Relaxed structures from a DFT study of the reaction O-H* + MgCp2 → O-Mg(C5H5)* + CpH (first ligand exchange) on hydroxylated β-Ga2O3(010), with 5.8 terminal OH and 5.8 bridging OH per nm²

They can include metastable forms and reference structures, such as a clean host or a free molecule. Learned potentials proposed many of the starting structures, and made any amorphous part.

A slab (C10Ga48H42MgO88), relaxed in r2SCAN+rVV10 with the first 64 atoms held:
189
Lattice="11.595 0 0 -2.9132 11.8541 0 0 0 27.5" pbc="T T F"
H 0.086 2.013 6
H 5.876 2.017 6.003
H 3.481 5.823 6.08
H 9.279 5.826 6.08
H 0.776 6.104 6.14
H 6.575 6.106 6.142
H 3.143 9.469 6.338
H 8.938 9.467 6.337
O 2.661 6.245 6.365
O 8.458 6.245 6.366
O -0.102 5.953 6.536
O 5.697 5.956 6.537
O 2.764 10.25 6.752
O 8.56 10.249 6.751
O -0.211 1.915 6.909
O 5.583 1.913 6.912
H -0.789 7.461 7.334
H 5.008 7.463 7.335
H 4.661 0.448 7.402
H 10.461 0.448 7.402
H -1.98 11.414 7.382
H 3.818 11.414 7.382
H 4.384 3.201 7.571
H 10.173 3.206 7.567
Ga 0.117 4.928 8.009
Ga 5.914 4.929 8.009
Ga 2.827 6.977 7.999
Ga 8.624 6.977 8
O 1.466 0.061 8.066
O 7.263 0.061 8.067
O -1.32 7.886 8.054
O 4.477 7.888 8.054
O 1.3 11.826 8.139
O 7.098 11.827 8.137
O 1.547 3.789 8.156
O 7.344 3.789 8.156
O 4.306 3.982 8.152
O 10.102 3.982 8.155
O 1.374 8.075 8.207
O 7.172 8.075 8.207
Ga 1.709 9.922 8.244
Ga 7.506 9.922 8.243
Ga 1.116 1.959 8.26
Ga 6.912 1.959 8.261
Ga 2.921 4.041 9.534
Ga 8.717 4.042 9.535
Ga 4.236 1.048 9.645
Ga 10.034 1.049 9.644
O 2.686 2.036 9.598
O 8.483 2.036 9.598
O 0.06 5.902 9.586
O 5.857 5.903 9.587
O 2.857 5.961 9.554
O 8.654 5.961 9.555
Ga -0.029 7.827 9.558
Ga 5.768 7.827 9.558
O 0.17 9.835 9.603
O 5.967 9.835 9.604
Ga -1.381 10.825 9.586
Ga 4.416 10.825 9.586
O 2.834 9.941 9.747
O 8.632 9.941 9.747
O 0.026 1.931 9.768
O 5.823 1.93 9.769
O -1.286 7.87 11.049
O 4.51 7.885 11.042
O 1.539 3.851 11.127
O 7.34 3.853 11.135
O 4.146 3.976 11.051
O 9.945 3.99 11.057
Ga -0.034 4.846 11.08
Ga 5.758 4.834 11.067
Ga 2.905 7.009 11.064
Ga 8.696 7.003 11.07
O 1.332 8.009 11.138
O 7.128 8.012 11.134
O 4.272 0.05 11.187
O 10.076 0.049 11.193
Ga 1.321 1.872 11.222
Ga 7.131 1.871 11.218
Ga 1.543 9.993 11.211
Ga 7.349 9.991 11.214
O -1.408 11.816 11.157
O 4.398 11.815 11.155
O 2.763 2.067 12.65
Ga 2.968 4.051 12.562
Ga 8.775 4.056 12.567
O 0.053 5.882 12.6
O 5.843 5.896 12.569
O 2.817 5.967 12.578
O 8.609 5.977 12.596
Ga -0.107 7.804 12.567
Ga 5.684 7.814 12.566
O 0.093 9.792 12.637
O 5.897 9.799 12.645
Ga 4.347 1.084 12.72
Ga 10.142 1.059 12.743
O 0.151 1.949 12.746
O 5.967 1.933 12.734
O 8.575 2.068 12.651
O 2.711 9.932 12.735
O 8.512 9.915 12.741
Ga -1.476 10.803 12.708
Ga 4.323 10.8 12.702
O 4.263 4.026 14.014
O 4.399 7.831 14.021
O 10.022 4.071 14.056
Ga 0.054 4.867 14.134
Ga 5.853 4.892 14.089
Ga 2.81 6.959 14.119
Ga 8.62 7.007 14.125
O -1.347 7.788 14.056
O 4.273 0.054 14.234
Ga 1.399 1.895 14.246
Ga 7.202 1.868 14.247
O 1.629 3.921 14.164
O 7.395 3.895 14.189
O 7.032 7.936 14.156
O 1.272 7.962 14.173
Ga 1.461 9.992 14.223
Ga 7.245 9.959 14.237
O -1.46 11.828 14.248
O 4.368 11.812 14.245
O 10.105 0.025 14.272
Ga 3.172 3.993 15.532
Ga 8.893 3.965 15.527
Ga -0.205 7.894 15.531
Ga 5.49 7.866 15.545
O 0.059 9.754 15.539
O 5.817 1.955 15.644
O -0.005 2.104 15.619
O 8.598 2.107 15.565
O 2.778 2.151 15.6
O 5.925 5.94 15.641
O 5.844 9.704 15.577
O 8.642 9.728 15.612
O 0.003 5.915 15.67
O 2.803 5.9 15.66
O 8.622 5.971 15.686
O 2.748 9.924 15.736
Ga 4.202 1.019 15.818
Ga 10.05 1.025 15.841
Ga -1.421 10.806 15.801
Ga 4.402 10.82 15.816
H 7.774 6.128 16.147
H 5.796 2.714 16.252
H 5.406 5.449 16.337
H 3.331 6.419 16.345
H 0.591 5.6 16.394
H 0.374 2.389 16.472
H 8.256 9.487 16.478
H 2.209 10.322 16.461
O 4.5 4.08 16.868
O 4.372 7.499 16.974
O -0.871 7.703 17.237
O 9.463 4.213 17.256
O 1.494 11.842 17.28
O 10.328 0.178 17.391
O -1.33 11.632 17.384
O 4.619 11.555 17.434
H 4.102 8.237 17.528
H 1.997 3.079 17.64
H 9.901 3.501 17.75
H -1.192 8.471 17.735
H 6.705 8.974 17.734
H 0.63 11.714 17.707
H -2.226 11.825 17.705
H 6.731 0.133 17.751
H 4.178 4.116 17.776
H 6.557 11.791 17.779
Mg 9.955 6.015 17.918
H 1.962 5.774 18.053
C 1.248 3.657 18.17
H 6.576 6.33 18.209
C 7.435 8.382 18.274
C 1.219 5.053 18.372
C 7.369 6.998 18.52
C 0.214 3.076 18.944
H 0.001 2.018 19.028
C 8.503 8.917 19.034
H 8.777 9.962 19.093
C 0.165 5.336 19.284
C 8.401 6.67 19.444
C -0.434 4.104 19.645
H 0.026 6.284 19.792
C 9.087 7.874 19.763
H 8.472 5.736 19.992
H 10.358 3.975 20.358
H -1.707 7.975 20.483

A slab (C10Ga48H42MgO88), relaxed in r2SCAN+rVV10 with the first 64 atoms held:
189
Lattice="11.595 0 0 -2.9132 11.8541 0 0 0 27.5" pbc="T T F"
H 0.086 2.013 6
H 5.876 2.017 6.003
H 3.481 5.823 6.08
H 9.279 5.826 6.08
H 0.776 6.104 6.14
H 6.575 6.106 6.142
H 3.143 9.469 6.338
H 8.938 9.467 6.337
O 2.661 6.245 6.365
O 8.458 6.245 6.366
O -0.102 5.953 6.536
O 5.697 5.956 6.537
O 2.764 10.25 6.752
O 8.56 10.249 6.751
O -0.211 1.915 6.909
O 5.583 1.913 6.912
H -0.789 7.461 7.334
H 5.008 7.463 7.335
H 4.661 0.448 7.402
H 10.461 0.448 7.402
H -1.98 11.414 7.382
H 3.818 11.414 7.382
H 4.384 3.201 7.571
H 10.173 3.206 7.567
Ga 0.117 4.928 8.009
Ga 5.914 4.929 8.009
Ga 2.827 6.977 7.999
Ga 8.624 6.977 8
O 1.466 0.061 8.066
O 7.263 0.061 8.067
O -1.32 7.886 8.054
O 4.477 7.888 8.054
O 1.3 11.826 8.139
O 7.098 11.827 8.137
O 1.547 3.789 8.156
O 7.344 3.789 8.156
O 4.306 3.982 8.152
O 10.102 3.982 8.155
O 1.374 8.075 8.207
O 7.172 8.075 8.207
Ga 1.709 9.922 8.244
Ga 7.506 9.922 8.243
Ga 1.116 1.959 8.26
Ga 6.912 1.959 8.261
Ga 2.921 4.041 9.534
Ga 8.717 4.042 9.535
Ga 4.236 1.048 9.645
Ga 10.034 1.049 9.644
O 2.686 2.036 9.598
O 8.483 2.036 9.598
O 0.06 5.902 9.586
O 5.857 5.903 9.587
O 2.857 5.961 9.554
O 8.654 5.961 9.555
Ga -0.029 7.827 9.558
Ga 5.768 7.827 9.558
O 0.17 9.835 9.603
O 5.967 9.835 9.604
Ga -1.381 10.825 9.586
Ga 4.416 10.825 9.586
O 2.834 9.941 9.747
O 8.632 9.941 9.747
O 0.026 1.931 9.768
O 5.823 1.93 9.769
O -1.288 7.869 11.048
O 4.511 7.887 11.041
O 1.539 3.851 11.127
O 7.34 3.852 11.136
O 4.146 3.976 11.052
O 9.943 3.99 11.059
Ga -0.036 4.845 11.079
Ga 5.758 4.834 11.067
Ga 2.905 7.011 11.061
Ga 8.695 7 11.073
O 1.332 8.008 11.137
O 7.129 8.012 11.134
O 4.272 0.05 11.187
O 10.077 0.049 11.193
Ga 1.322 1.872 11.22
Ga 7.132 1.871 11.219
Ga 1.544 9.993 11.21
Ga 7.351 9.992 11.214
O -1.408 11.816 11.157
O 4.398 11.815 11.155
O 2.763 2.067 12.648
Ga 2.968 4.052 12.563
Ga 8.773 4.054 12.573
O 0.054 5.882 12.597
O 5.842 5.896 12.568
O 2.818 5.969 12.576
O 8.608 5.976 12.601
Ga -0.11 7.802 12.564
Ga 5.687 7.815 12.564
O 0.094 9.79 12.634
O 5.898 9.801 12.649
Ga 4.348 1.085 12.718
Ga 10.144 1.057 12.744
O 5.969 1.932 12.737
O 0.151 1.95 12.744
O 8.576 2.065 12.655
O 2.713 9.933 12.734
O 8.512 9.918 12.742
Ga -1.474 10.801 12.706
Ga 4.325 10.803 12.704
O 4.26 4.033 14.016
O 4.4 7.843 14.017
O 10.024 4.068 14.058
Ga 0.048 4.866 14.13
Ga 5.86 4.891 14.089
Ga 2.819 6.968 14.109
Ga 8.612 6.997 14.135
O -1.35 7.784 14.054
O 4.277 0.053 14.231
Ga 1.4 1.894 14.241
O 1.631 3.924 14.166
O 7.401 3.893 14.184
O 7.034 7.938 14.155
O 1.276 7.964 14.172
Ga 1.464 9.995 14.22
Ga 7.246 9.958 14.24
O -1.46 11.829 14.244
O 10.104 0.027 14.277
Ga 7.206 1.872 14.252
O 4.372 11.812 14.251
Ga 3.175 3.98 15.533
Ga 8.903 3.975 15.544
Ga -0.205 7.904 15.518
Ga 5.499 7.851 15.541
O 0.056 9.762 15.529
O 5.817 1.956 15.644
O 0.008 2.097 15.623
O 2.781 2.141 15.591
O 8.595 2.119 15.581
O 5.899 5.942 15.621
O 5.853 9.693 15.59
O 8.651 9.728 15.611
O 0.108 5.898 15.692
O 2.78 5.912 15.673
O 8.688 5.94 15.665
O 2.751 9.921 15.737
Ga 4.207 1.013 15.815
Ga 10.053 1.034 15.841
Ga -1.419 10.817 15.801
Ga 4.41 10.811 15.817
H 1.014 5.796 16.055
H 5.781 2.721 16.245
H 5.403 5.458 16.33
H 3.331 6.439 16.348
H 8.175 6.283 16.438
H 0.403 2.361 16.475
H 8.267 9.487 16.477
H 2.212 10.323 16.461
O 4.488 4.066 16.872
O 4.36 7.491 16.966
O 9.652 4.169 17.221
O -0.74 7.655 17.254
O 1.496 11.838 17.278
O 10.32 0.192 17.396
O 4.619 11.55 17.436
O -1.334 11.649 17.381
H 4.044 8.238 17.482
H 6.731 0.133 17.746
H 2.028 2.794 17.74
H 9.951 3.396 17.722
H 6.813 8.871 17.738
H 0.634 11.71 17.708
H -2.231 11.83 17.708
H 4.159 4.062 17.778
H -1.192 8.358 17.752
H 6.545 11.8 17.772
Mg -1.156 5.843 17.931
H 6.764 6.199 18.033
H 2.303 5.473 18.147
C 7.569 8.265 18.227
C 1.361 3.448 18.29
C 7.556 6.861 18.358
C 1.503 4.834 18.498
C 8.616 8.777 19.027
H -0.08 1.973 19.139
C 0.263 2.997 19.063
H 8.857 9.823 19.163
C 8.597 6.502 19.262
C 0.492 5.248 19.407
H 8.694 5.531 19.733
C 9.229 7.697 19.684
C -0.262 4.094 19.76
H 0.466 6.204 19.916
H -1.567 7.771 20.41
H 10.533 4.06 20.486

A slab (C10Ga48H42MgO88), relaxed in r2SCAN+rVV10 with the first 64 atoms held:
189
Lattice="11.595 0 0 -2.9132 11.8541 0 0 0 27.5" pbc="T T F"
H 0.086 2.013 6
H 5.876 2.017 6.003
H 3.481 5.823 6.08
H 9.279 5.826 6.08
H 0.776 6.104 6.14
H 6.575 6.106 6.142
H 3.143 9.469 6.338
H 8.938 9.467 6.337
O 2.661 6.245 6.365
O 8.458 6.245 6.366
O -0.102 5.953 6.536
O 5.697 5.956 6.537
O 2.764 10.25 6.752
O 8.56 10.249 6.751
O -0.211 1.915 6.909
O 5.583 1.913 6.912
H -0.789 7.461 7.334
H 5.008 7.463 7.335
H 4.661 0.448 7.402
H 10.461 0.448 7.402
H -1.98 11.414 7.382
H 3.818 11.414 7.382
H 4.384 3.201 7.571
H 10.173 3.206 7.567
Ga 0.117 4.928 8.009
Ga 5.914 4.929 8.009
Ga 2.827 6.977 7.999
Ga 8.624 6.977 8
O 1.466 0.061 8.066
O 7.263 0.061 8.067
O -1.32 7.886 8.054
O 4.477 7.888 8.054
O 1.3 11.826 8.139
O 7.098 11.827 8.137
O 1.547 3.789 8.156
O 7.344 3.789 8.156
O 4.306 3.982 8.152
O 10.102 3.982 8.155
O 1.374 8.075 8.207
O 7.172 8.075 8.207
Ga 1.709 9.922 8.244
Ga 7.506 9.922 8.243
Ga 1.116 1.959 8.26
Ga 6.912 1.959 8.261
Ga 2.921 4.041 9.534
Ga 8.717 4.042 9.535
Ga 4.236 1.048 9.645
Ga 10.034 1.049 9.644
O 2.686 2.036 9.598
O 8.483 2.036 9.598
O 0.06 5.902 9.586
O 5.857 5.903 9.587
O 2.857 5.961 9.554
O 8.654 5.961 9.555
Ga -0.029 7.827 9.558
Ga 5.768 7.827 9.558
O 0.17 9.835 9.603
O 5.967 9.835 9.604
Ga -1.381 10.825 9.586
Ga 4.416 10.825 9.586
O 2.834 9.941 9.747
O 8.632 9.941 9.747
O 0.026 1.931 9.768
O 5.823 1.93 9.769
O 9.945 3.978 11.05
O -1.289 7.888 11.039
O 4.51 7.873 11.048
O 7.337 3.849 11.127
O 1.544 3.85 11.137
O 4.146 3.987 11.06
Ga -0.037 4.834 11.067
Ga 5.761 4.842 11.075
Ga 2.899 6.999 11.072
Ga 8.702 7.01 11.063
O 1.332 8.013 11.134
O 7.131 8.011 11.14
O 4.279 0.048 11.193
O 10.071 0.05 11.187
Ga 1.334 1.871 11.22
Ga 7.121 1.87 11.218
Ga 1.551 9.991 11.214
Ga 7.345 9.994 11.213
O -1.4 11.816 11.155
O 4.39 11.815 11.156
O 8.566 2.061 12.649
Ga 2.982 4.05 12.579
Ga 8.769 4.051 12.559
O 0.047 5.902 12.563
O 5.85 5.883 12.589
O 2.817 5.973 12.599
O 8.615 5.97 12.579
Ga -0.115 7.82 12.563
Ga 5.689 7.804 12.567
O 0.095 9.806 12.647
O 5.893 9.792 12.639
Ga 4.347 1.053 12.744
Ga 10.151 1.076 12.723
O 0.175 1.925 12.741
O 5.949 1.947 12.744
O 2.781 2.062 12.656
O 2.708 9.923 12.743
O 8.506 9.943 12.743
Ga -1.476 10.811 12.709
Ga 4.321 10.796 12.703
O 10.076 4.024 14.001
O -1.402 7.846 14.017
O 4.441 7.8 14.046
O 4.246 4.04 14.065
Ga 0.075 4.898 14.083
Ga 5.855 4.859 14.114
Ga 2.81 7.01 14.124
Ga 8.611 6.975 14.11
O 1.23 7.947 14.149
O 10.071 0.054 14.245
Ga 7.208 1.892 14.227
O 1.612 3.896 14.178
O 7.439 3.914 14.153
O 7.068 7.97 14.177
Ga 1.44 9.959 14.241
Ga 7.248 9.99 14.232
O 4.352 11.822 14.238
O 4.298 0.027 14.281
Ga 1.417 1.883 14.257
O -1.425 11.821 14.259
Ga 9.002 3.98 15.517
Ga -0.301 7.851 15.542
Ga 5.562 7.882 15.533
O 2.811 2.146 15.588
O 8.574 2.153 15.613
Ga 3.116 4.01 15.556
O 0.093 5.948 15.613
O 2.876 5.94 15.629
O 0.045 9.696 15.59
O 2.844 9.733 15.617
O 5.841 9.746 15.562
O 0.024 1.962 15.653
O 5.866 2.039 15.677
O 5.939 5.902 15.652
O 8.583 5.902 15.67
O 8.539 9.924 15.743
Ga 4.256 1.046 15.837
Ga 10.005 1.025 15.823
Ga -1.397 10.814 15.821
Ga 4.371 10.812 15.799
H 6.858 5.826 15.987
H 0.001 2.718 16.265
H -0.393 5.457 16.325
H 9.133 6.432 16.346
H 6.402 1.827 16.462
H 2.504 6.312 16.469
H 2.485 9.419 16.473
H 8 10.314 16.471
O 10.294 4.076 16.874
O -1.452 7.489 16.957
O 4.98 7.565 17.237
O 3.834 4.207 17.255
O 4.366 11.795 17.304
O 7.272 11.844 17.286
O 4.48 0.274 17.439
H 7.419 3.732 17.419
O -1.195 11.556 17.44
H -1.753 8.229 17.492
H 4.017 3.382 17.716
H 0.961 8.777 17.676
H 6.414 11.739 17.726
H 3.474 11.782 17.695
H 3.612 0.006 17.786
H 0.912 0.13 17.752
H 9.94 4.145 17.768
H 4.491 8.233 17.753
H 1.057 6.105 18.012
Mg 4.868 5.746 18.087
H 7.939 6.299 18.209
C 1.747 8.216 18.17
C 6.996 4.265 18.264
C 1.802 6.817 18.342
C 7.251 5.599 18.663
C 2.76 8.8 18.969
H 5.704 2.68 19.145
H 2.937 9.86 19.095
C 6.076 3.697 19.171
C 2.844 6.535 19.265
C 3.413 7.767 19.663
H 2.994 5.579 19.755
C 6.479 5.854 19.821
C 5.749 4.68 20.128
H 6.484 6.771 20.392
H 4.204 7.897 20.389
H 5.09 4.548 20.974

A slab (C10Ga48H42MgO88), relaxed in r2SCAN+rVV10 with the first 64 atoms held:
189
Lattice="11.595 0 0 -2.9132 11.8541 0 0 0 27.5" pbc="T T F"
H 0.086 2.013 6
H 5.876 2.017 6.003
H 3.481 5.823 6.08
H 9.279 5.826 6.08
H 0.776 6.104 6.14
H 6.575 6.106 6.142
H 3.143 9.469 6.338
H 8.938 9.467 6.337
O 2.661 6.245 6.366
O 8.458 6.245 6.366
O -0.102 5.953 6.536
O 5.697 5.956 6.538
O 2.764 10.25 6.752
O 8.56 10.249 6.75
O -0.211 1.915 6.909
O 5.583 1.913 6.912
H -0.789 7.461 7.334
H 5.008 7.463 7.335
H 4.661 0.448 7.402
H 10.461 0.448 7.402
H -1.98 11.414 7.382
H 3.818 11.414 7.382
H 4.384 3.201 7.571
H 10.173 3.206 7.567
Ga 0.117 4.928 8.009
Ga 5.914 4.929 8.009
Ga 2.827 6.977 7.999
Ga 8.624 6.977 8
O 1.466 0.061 8.066
O 7.262 0.062 8.067
O -1.32 7.886 8.054
O 4.476 7.888 8.054
O 1.3 11.826 8.138
O 7.098 11.827 8.137
O 1.547 3.789 8.156
O 7.344 3.789 8.156
O 4.306 3.982 8.152
O 10.102 3.982 8.155
O 1.374 8.075 8.206
O 7.172 8.075 8.206
Ga 1.709 9.922 8.244
Ga 7.506 9.922 8.244
Ga 1.116 1.959 8.26
Ga 6.912 1.959 8.261
Ga 2.921 4.041 9.534
Ga 8.717 4.042 9.535
Ga 4.236 1.048 9.644
Ga 10.034 1.049 9.644
O 2.686 2.036 9.598
O 8.483 2.036 9.598
O 0.06 5.902 9.586
O 5.857 5.903 9.587
O 2.857 5.961 9.554
O 8.654 5.961 9.554
Ga -0.03 7.827 9.558
Ga 5.768 7.827 9.558
O 0.17 9.834 9.603
O 5.967 9.835 9.604
Ga -1.381 10.825 9.586
Ga 4.416 10.825 9.586
O 2.834 9.941 9.747
O 8.632 9.941 9.747
O 0.026 1.931 9.768
O 5.823 1.93 9.769
O 4.148 3.981 11.05
O 9.946 3.978 11.048
O -1.292 7.886 11.041
O 4.508 7.88 11.041
O 1.542 3.85 11.134
O 7.338 3.845 11.134
Ga -0.036 4.838 11.069
Ga 5.762 4.839 11.073
Ga 2.896 7.008 11.066
Ga 8.7 7.001 11.075
O 1.328 8.02 11.137
O 7.129 8.008 11.139
O 10.074 0.045 11.186
O 4.275 0.053 11.195
Ga 1.332 1.873 11.219
Ga 7.126 1.868 11.219
Ga 1.544 9.996 11.209
Ga 7.346 9.988 11.21
O -1.403 11.817 11.152
O 4.396 11.813 11.154
Ga 8.782 4.042 12.565
Ga 2.984 4.054 12.568
O 0.037 5.904 12.567
O 5.854 5.885 12.584
O 2.813 5.974 12.586
O 8.619 5.962 12.595
Ga -0.129 7.823 12.57
Ga 5.679 7.8 12.565
O 5.895 9.792 12.648
Ga 4.35 1.059 12.749
Ga 10.157 1.06 12.729
O 0.178 1.917 12.744
O 8.576 2.048 12.65
O 2.778 2.059 12.655
O 0.086 9.818 12.653
O 8.504 9.936 12.741
O 2.695 9.953 12.745
Ga -1.488 10.82 12.707
Ga 4.322 10.794 12.694
O 5.968 1.918 12.751
O 4.276 4.009 14.012
O 10.085 3.994 14.006
O -1.42 7.861 14.024
O 4.401 7.851 14.012
Ga 0.071 4.892 14.085
Ga 5.879 4.859 14.106
Ga 2.796 7.002 14.113
Ga 8.601 6.954 14.144
O 1.222 7.957 14.14
Ga 7.222 1.882 14.238
O 1.633 3.925 14.159
O 7.452 3.898 14.161
O 7.043 7.938 14.171
Ga 7.242 9.948 14.228
Ga 1.421 9.981 14.228
O 4.378 11.807 14.245
O 10.084 0.022 14.252
O 4.291 0.06 14.306
Ga 1.434 1.905 14.251
O -1.426 11.827 14.262
Ga 3.182 4.041 15.529
Ga 8.996 3.978 15.522
Ga -0.303 7.848 15.534
Ga 5.513 7.826 15.53
O 0.043 1.986 15.636
O 8.594 2.123 15.611
O 2.792 2.191 15.608
O 0.085 5.948 15.605
O 5.892 5.917 15.619
O 2.812 5.956 15.649
O 0.065 9.698 15.613
O 5.853 9.692 15.611
O 2.796 9.79 15.642
O 5.866 2.025 15.656
O 8.647 5.881 15.675
O 8.554 9.865 15.715
Ga 10.048 1.028 15.8
Ga 4.254 1.117 15.846
Ga -1.399 10.79 15.797
Ga 4.39 10.775 15.766
H -0.011 2.752 16.235
H 5.393 5.433 16.331
H -0.374 5.465 16.333
H 3.359 6.439 16.332
H 9.161 6.382 16.371
H 6.246 2.263 16.53
H 2.331 9.744 16.497
H 8.022 10.216 16.461
O 10.304 4.033 16.877
O 4.355 4.176 16.962
O -1.348 7.513 17.024
O 4.476 7.507 17.025
O 7.382 11.832 17.257
O 4.223 0.24 17.434
O -1.291 11.528 17.435
O 4.156 11.587 17.372
H -1.656 8.274 17.522
H 4.182 8.271 17.528
H 7.575 0.543 17.59
H 0.794 0.109 17.679
H 3.277 0.065 17.656
H 7.169 3.66 17.684
H 9.972 4.084 17.779
H 3.981 4.548 17.766
H 9.62 0.065 17.941
H 2.031 8.314 17.89
C 7.141 2.84 18.396
H 9.285 2.203 18.586
C 2.094 9.012 18.717
Mg 2.693 11.49 18.76
C 8.251 2.094 18.887
H 0.01 9.787 18.858
H 5.009 2.846 18.99
C 6.003 2.445 19.111
C 1.005 9.721 19.274
H 4.197 8.748 19.47
C 3.22 9.202 19.567
C 7.79 1.246 19.903
C 6.389 1.441 20.036
C 1.452 10.361 20.447
H 8.396 0.578 20.501
C 2.822 10.034 20.631
H 5.78 1.082 20.857
H 0.849 10.969 21.106
H 3.449 10.353 21.451

A slab (C5Ga48H36MgO88), relaxed in r2SCAN+rVV10 with the first 64 atoms held:
178
Lattice="11.595 0 0 -2.9132 11.8541 0 0 0 27.5" pbc="T T F"
H 0.086 2.013 6
H 5.876 2.017 6.003
H 3.481 5.823 6.08
H 9.279 5.826 6.08
H 0.776 6.104 6.14
H 6.575 6.106 6.142
H 3.143 9.469 6.338
H 8.938 9.467 6.337
O 2.661 6.245 6.365
O 8.458 6.245 6.366
O -0.102 5.953 6.536
O 5.697 5.956 6.537
O 2.764 10.25 6.752
O 8.56 10.249 6.751
O -0.211 1.915 6.909
O 5.583 1.913 6.912
H -0.789 7.461 7.334
H 5.008 7.463 7.335
H 4.661 0.448 7.402
H 10.461 0.448 7.402
H -1.98 11.414 7.382
H 3.818 11.414 7.382
H 4.384 3.201 7.571
H 10.173 3.206 7.567
Ga 0.117 4.928 8.009
Ga 5.914 4.929 8.009
Ga 2.827 6.977 7.999
Ga 8.624 6.977 8
O 1.466 0.061 8.066
O 7.263 0.061 8.067
O -1.32 7.886 8.054
O 4.477 7.888 8.054
O 1.3 11.826 8.139
O 7.098 11.827 8.137
O 1.547 3.789 8.156
O 7.344 3.789 8.156
O 4.306 3.982 8.152
O 10.102 3.982 8.155
O 1.374 8.075 8.207
O 7.172 8.075 8.207
Ga 1.709 9.922 8.244
Ga 7.506 9.922 8.243
Ga 1.116 1.959 8.26
Ga 6.912 1.959 8.261
Ga 2.921 4.041 9.534
Ga 8.717 4.042 9.535
Ga 4.236 1.048 9.645
Ga 10.034 1.049 9.644
O 2.686 2.036 9.598
O 8.483 2.036 9.598
O 0.06 5.902 9.586
O 5.857 5.903 9.587
O 2.857 5.961 9.554
O 8.654 5.961 9.555
Ga -0.029 7.827 9.558
Ga 5.768 7.827 9.558
O 0.17 9.835 9.603
O 5.967 9.835 9.604
Ga -1.381 10.825 9.586
Ga 4.416 10.825 9.586
O 2.834 9.941 9.747
O 8.632 9.941 9.747
O 0.026 1.931 9.768
O 5.823 1.93 9.769
O 9.946 3.974 11.05
O -1.293 7.888 11.036
O 4.506 7.88 11.045
O 1.543 3.85 11.141
O 7.337 3.847 11.132
O 4.154 3.983 11.052
Ga -0.038 4.837 11.071
Ga 5.766 4.853 11.091
Ga 2.898 7.005 11.064
Ga 8.697 7.009 11.064
O 1.329 8.015 11.136
O 7.128 8.014 11.137
O 4.274 0.048 11.187
O 10.071 0.048 11.187
Ga 1.327 1.875 11.222
Ga 7.124 1.871 11.216
Ga 1.546 9.993 11.207
Ga 7.345 9.993 11.214
O -1.401 11.82 11.154
O 4.391 11.815 11.155
Ga 3.002 4.047 12.572
Ga 8.772 4.044 12.564
O 0.043 5.903 12.571
O 5.837 5.896 12.603
O 2.815 5.966 12.584
O 8.619 5.962 12.575
Ga -0.129 7.823 12.561
Ga 5.679 7.812 12.569
O 0.088 9.814 12.642
O 5.89 9.801 12.648
Ga 4.345 1.063 12.727
Ga 10.151 1.057 12.734
O 5.962 1.921 12.746
O 8.57 2.049 12.655
O 2.775 2.066 12.663
O 2.704 9.935 12.741
O 8.501 9.955 12.748
Ga -1.483 10.821 12.71
Ga 4.319 10.804 12.704
O 0.173 1.915 12.751
O 4.276 4.011 14.042
O 10.08 3.993 14.005
O -1.42 7.867 14.008
O 4.394 7.879 14.039
Ga 0.06 4.897 14.093
Ga 2.801 7.016 14.089
Ga 8.599 6.963 14.11
O 1.225 7.96 14.136
O 7.062 7.968 14.136
Ga 7.215 1.893 14.228
O 1.615 3.908 14.191
O 7.437 3.908 14.15
Ga 5.872 4.913 14.173
Ga 1.428 9.964 14.218
Ga 7.236 9.956 14.241
O 4.282 0.038 14.257
O 10.058 0.028 14.26
Ga 1.413 1.893 14.267
O -1.428 11.829 14.267
O 4.371 11.808 14.258
Ga 3.136 4.028 15.517
Ga 8.971 4.002 15.513
Ga 5.556 7.77 15.518
Ga -0.314 7.857 15.523
O 2.813 2.162 15.623
O 8.563 2.156 15.635
O 8.664 5.903 15.638
O 0.084 5.962 15.611
O 2.807 5.953 15.607
O 5.834 9.643 15.624
O 0.045 9.701 15.593
O 0.029 1.954 15.669
O 5.866 2.026 15.694
O 5.883 5.927 15.661
O 2.74 9.835 15.723
Ga 4.252 1.049 15.808
Ga 10.001 1.03 15.819
O 8.534 9.912 15.756
Ga -1.403 10.809 15.815
Ga 4.387 10.756 15.789
H -0.059 2.752 16.225
H -0.382 5.47 16.33
H 9.18 6.413 16.327
H 3.254 6.402 16.351
H 6.412 1.845 16.477
H 2.202 10.211 16.45
H 7.995 10.325 16.473
O 10.311 4.045 16.852
O -1.378 7.537 17.013
O 3.938 4.268 17.19
O 4.648 7.412 17.188
O 4.464 0.058 17.308
O 4.423 11.681 17.344
O 7.266 11.839 17.282
H -1.776 8.319 17.407
O -1.203 11.549 17.442
Mg 5.481 5.526 17.557
H 0.92 0.168 17.727
H 0.665 11.746 17.682
H 3.532 11.738 17.722
H 6.398 11.716 17.699
H 3.916 3.498 17.764
H 10.007 4.069 17.765
H 4.463 8.139 17.788
H 7.833 3.397 17.934
H 8.455 6.03 18.299
C 7.272 4.135 18.497
C 7.6 5.503 18.696
H 5.634 2.883 19.333
C 6.111 3.851 19.251
C 6.629 6.058 19.561
C 5.704 5.038 19.899
H 6.614 7.076 19.921
H 4.856 5.143 20.559
